Relaxed structures from a DFT study of CHF3 adsorbed on a free monolayer of MoS2

They can include metastable forms and reference structures, such as a clean host or a free molecule. Learned potentials proposed many of the starting structures, and made any amorphous part.

A slab (CF3HMo16S32), relaxed in r2SCAN+rVV10 with the first atom held:
53
Lattice="12.6927 0 0 -6.3464 10.9922 0 0 0 20" pbc="T T F"
S 1.587 0.916 5
S 4.761 0.915 5
S 7.934 0.915 4.999
S 11.107 0.915 5
S 0.001 3.663 5.001
S 3.174 3.662 5
S 6.348 3.662 4.999
S 9.521 3.663 5.001
S -1.585 6.41 5.001
S 1.587 6.411 5
S 4.76 6.41 4.998
S 7.936 6.41 4.999
S -3.171 9.159 4.999
S 0.001 9.158 4.999
S 3.174 9.159 4.998
S 6.348 9.16 4.998
Mo 0.001 1.83 6.556
Mo 3.174 1.831 6.555
Mo 6.348 1.83 6.555
Mo 9.521 1.83 6.556
Mo -1.585 4.579 6.557
Mo 1.588 4.579 6.556
Mo 4.761 4.577 6.554
Mo 7.934 4.578 6.556
Mo -3.171 7.327 6.555
Mo 0.002 7.327 6.556
Mo 3.174 7.328 6.554
Mo 6.348 7.327 6.552
Mo -4.757 10.075 6.554
Mo -1.585 10.075 6.555
Mo 1.588 10.075 6.553
Mo 4.76 10.075 6.554
S 1.588 0.914 8.111
S 4.761 0.915 8.11
S 7.934 0.914 8.111
S 11.107 0.913 8.112
S 0.002 3.663 8.112
S 3.175 3.663 8.111
S 6.347 3.662 8.11
S 9.521 3.662 8.111
S -1.585 6.411 8.111
S 1.589 6.412 8.112
S 4.761 6.41 8.106
S 7.934 6.411 8.11
S -3.172 9.159 8.11
S 0.002 9.159 8.111
S 3.172 9.16 8.108
S 6.349 9.159 8.107
H 5.621 7.712 10.756
F 3.653 7.609 11.117
F 4.753 9.481 11.124
C 4.844 8.167 11.374
F 5.112 8.004 12.673

A slab (CF3HMo16S32), relaxed in r2SCAN+rVV10 with the first atom held:
53
Lattice="12.6927 0 0 -6.3464 10.9922 0 0 0 20" pbc="T T F"
S 1.587 0.916 5
S 4.76 0.916 5
S 7.933 0.916 5
S 11.107 0.916 4.999
S 0.001 3.663 4.999
S 3.174 3.663 5
S 6.345 3.663 4.998
S 9.52 3.663 4.998
S -1.585 6.412 4.998
S 1.587 6.412 4.999
S 4.76 6.411 5
S 7.933 6.412 4.997
S -3.173 9.162 4.998
S 0 9.161 5
S 3.173 9.161 4.999
S 6.347 9.16 5
Mo 0 1.832 6.555
Mo 3.174 1.832 6.556
Mo 6.347 1.832 6.555
Mo 9.52 1.832 6.554
Mo -1.586 4.58 6.554
Mo 1.587 4.58 6.555
Mo 4.761 4.578 6.555
Mo 7.933 4.579 6.552
Mo -3.172 7.329 6.552
Mo 0 7.328 6.554
Mo 3.173 7.328 6.554
Mo 6.348 7.327 6.554
Mo -4.758 10.076 6.555
Mo -1.587 10.076 6.555
Mo 1.586 10.076 6.555
Mo 4.759 10.076 6.554
S 1.587 0.916 8.111
S 4.76 0.916 8.111
S 7.933 0.916 8.11
S 11.106 0.916 8.11
S 0 3.664 8.11
S 3.174 3.664 8.111
S 6.348 3.664 8.111
S 9.519 3.664 8.109
S -1.587 6.412 8.109
S 1.586 6.412 8.11
S 4.759 6.411 8.108
S 7.937 6.41 8.105
S -3.173 9.159 8.111
S 0 9.16 8.11
S 3.174 9.16 8.11
S 6.346 9.162 8.108
H 5.659 7.725 10.718
F 6.526 5.968 11.137
F 7.614 7.849 11.139
C 6.419 7.285 11.366
F 6.109 7.463 12.654

A slab (CF3HMo16S32), relaxed in r2SCAN+rVV10 with the first atom held:
53
Lattice="12.6927 0 0 -6.3464 10.9922 0 0 0 20" pbc="T T F"
S 1.587 0.916 5
S 4.761 0.915 5.002
S 7.934 0.915 5.001
S 11.107 0.915 5.001
S 0.001 3.663 5.002
S 3.174 3.663 5.002
S 6.347 3.663 5.002
S 9.521 3.662 5.001
S -1.585 6.41 5
S 1.587 6.41 5.002
S 4.76 6.41 5.002
S 7.934 6.41 5
S -3.172 9.158 4.999
S 0.001 9.158 5.001
S 3.174 9.158 5.001
S 6.346 9.158 5
Mo 0.001 1.831 6.557
Mo 3.172 1.831 6.557
Mo 6.348 1.831 6.557
Mo 9.521 1.831 6.557
Mo -1.586 4.579 6.556
Mo 1.587 4.579 6.557
Mo 4.761 4.578 6.557
Mo 7.934 4.579 6.557
Mo -3.172 7.325 6.555
Mo 0 7.325 6.557
Mo 3.174 7.327 6.557
Mo 6.348 7.327 6.556
Mo -4.76 10.076 6.553
Mo -1.586 10.074 6.555
Mo 1.588 10.075 6.556
Mo 4.761 10.075 6.556
S 1.587 0.913 8.112
S 4.76 0.915 8.111
S 7.934 0.915 8.112
S 11.108 0.914 8.112
S 0 3.663 8.113
S 3.174 3.663 8.112
S 6.348 3.663 8.112
S 9.521 3.663 8.112
S -1.587 6.41 8.112
S 1.587 6.41 8.113
S 4.761 6.411 8.112
S 7.935 6.411 8.112
S -3.176 9.158 8.105
S 0.002 9.158 8.111
S 3.175 9.159 8.112
S 6.348 9.159 8.111
H -1.405 10.219 10.56
F -1.856 8.339 11.087
C -1.912 9.654 11.345
F -3.2 10.012 11.425
F -1.339 9.872 12.533

A slab (CF3HMo16S32), relaxed in r2SCAN+rVV10 with the first atom held:
53
Lattice="12.6927 0 0 -6.3464 10.9922 0 0 0 20" pbc="T T F"
S 1.587 0.916 5
S 4.76 0.916 5
S 7.933 0.916 4.999
S 11.107 0.915 4.999
S 0.001 3.664 5
S 3.174 3.665 5
S 6.346 3.665 4.999
S 9.52 3.665 4.998
S -1.587 6.413 5.001
S 1.588 6.413 5
S 4.76 6.413 5.001
S 7.933 6.414 4.999
S -3.173 9.161 5.001
S 0.001 9.161 5
S 3.174 9.161 5.001
S 6.347 9.161 5.001
Mo 0 1.831 6.555
Mo 3.173 1.833 6.556
Mo 6.347 1.833 6.555
Mo 9.52 1.832 6.553
Mo -1.587 4.58 6.554
Mo 1.588 4.581 6.555
Mo 4.76 4.581 6.556
Mo 7.932 4.582 6.553
Mo -3.175 7.329 6.556
Mo 0.001 7.329 6.556
Mo 3.174 7.329 6.557
Mo 6.347 7.329 6.556
Mo -4.76 10.077 6.556
Mo -1.586 10.077 6.556
Mo 1.587 10.077 6.556
Mo 4.76 10.077 6.556
S 1.587 0.916 8.111
S 4.761 0.917 8.111
S 7.934 0.917 8.111
S 11.106 0.917 8.112
S 0.002 3.663 8.109
S 3.174 3.665 8.111
S 6.347 3.665 8.111
S 9.517 3.663 8.105
S -1.587 6.414 8.11
S 1.587 6.413 8.112
S 4.761 6.412 8.112
S 7.933 6.412 8.112
S -3.173 9.161 8.111
S 0.001 9.161 8.111
S 3.174 9.161 8.112
S 6.347 9.161 8.112
H -1.315 4.722 10.491
F 10.645 3.013 11.238
C -1.925 4.346 11.315
F 9.542 4.885 11.277
F -1.368 4.649 12.492
